Relaxed surfaces of Sc4GeSe3 (P2/c)

Miller indices refer to the conventional cell with roughly a = 6.7 Å, b = 7.7 Å, c = 6.7 Å, beta = 109.5°. A slab's termination, or an adsorbate's site, needn't be the most stable one. Unless it was free, the lattice is the bulk crystal's, which may come from another functional.

A (121) slab (8 Ge, 32 Sc and 24 Se atoms), relaxed in r2SCAN:
64
Lattice="10.9726 0 0 -0.029 10.9677 0 0 0 23.3548" pbc="T T F"
Ge 5.492 1.368 7.378
Ge 8.219 4.098 7.407
Se -0.013 6.862 7.45
Se 5.465 6.852 7.424
Se 2.676 9.582 7.429
Se 0.028 1.334 7.483
Se 2.695 4.107 7.451
Se 8.25 9.55 7.456
Sc 2.876 1.369 7.739
Sc 8.166 1.416 7.723
Sc 5.534 4.036 7.713
Sc 10.844 4.088 7.765
Sc 8.204 6.722 7.772
Sc 2.737 6.839 7.818
Sc 10.942 9.592 7.837
Sc 5.471 9.673 7.761
Sc 5.49 1.292 10.19
Sc 8.208 4.099 10.19
Sc -0.005 1.354 10.343
Se 2.73 1.367 10.343
Se 5.482 4.106 10.343
Sc 2.74 4.169 10.317
Sc 0.073 6.851 10.277
Sc 5.409 6.915 10.269
Sc 2.786 9.524 10.278
Ge 5.461 9.587 10.346
Sc 8.109 9.584 10.275
Se 8.242 1.359 10.354
Se 10.949 4.099 10.364
Ge 2.727 6.844 10.37
Se 8.23 6.841 10.393
Se 10.93 9.588 10.42
Se 5.5 1.365 12.934
Ge -0.004 1.366 13.009
Ge 2.729 4.11 12.984
Se 8.199 4.113 12.962
Sc 2.717 6.784 13.038
Se 10.948 6.847 13.011
Se 5.48 6.854 12.99
Se 2.727 9.587 13.012
Sc 5.461 9.6 13.011
Se 8.187 9.594 13.001
Sc 2.67 1.429 13.077
Sc 8.32 1.369 13.08
Sc 0.048 4.038 13.086
Sc 5.383 4.102 13.078
Sc 8.222 6.854 13.164
Sc 10.939 9.661 13.165
Sc 5.488 1.361 15.518
Sc 2.72 4.115 15.537
Sc 10.959 1.28 15.594
Sc 8.225 4.232 15.583
Sc 5.585 6.865 15.59
Sc 10.895 6.917 15.642
Sc 8.264 9.537 15.632
Sc 2.581 9.584 15.616
Se 2.78 1.371 15.926
Se 8.179 1.404 15.899
Se -0.009 4.102 15.931
Se 5.47 4.092 15.905
Se 2.762 6.846 15.903
Ge 8.21 6.855 15.948
Se 5.429 9.619 15.872
Ge 10.937 9.585 15.976

A (10-1) slab (4 Ge, 16 Sc and 12 Se atoms), relaxed in r2SCAN:
32
Lattice="7.7593 0 0 0 7.7583 0 0 0 23.2665" pbc="T T F"
Ge 0.972 6.782 7.346
Se 0.984 2.919 7.427
Se 4.837 2.921 7.388
Se 4.84 6.773 7.406
Sc 2.837 0.891 7.72
Sc 6.841 0.921 7.727
Sc 2.828 4.923 7.71
Sc 6.864 4.917 7.726
Sc 4.92 2.832 10.211
Sc 0.917 6.83 10.176
Sc 4.924 6.853 10.218
Se 2.92 0.963 10.329
Ge 6.794 0.968 10.311
Sc 0.926 2.859 10.277
Se 2.932 4.842 10.312
Se 6.776 4.842 10.342
Se 4.839 2.895 12.938
Se 0.983 6.775 12.924
Sc 6.833 0.999 12.99
Ge 0.965 2.891 12.956
Sc 2.835 4.764 13.048
Se 4.827 6.775 12.955
Sc 2.84 1.026 13.056
Sc 6.842 4.787 13.091
Sc 0.918 2.938 15.54
Sc 4.923 2.967 15.547
Sc 0.895 6.7 15.541
Sc 4.931 6.694 15.556
Se 6.775 0.94 15.84
Se 2.922 0.938 15.878
Se 2.919 4.844 15.86
Ge 6.787 4.835 15.921
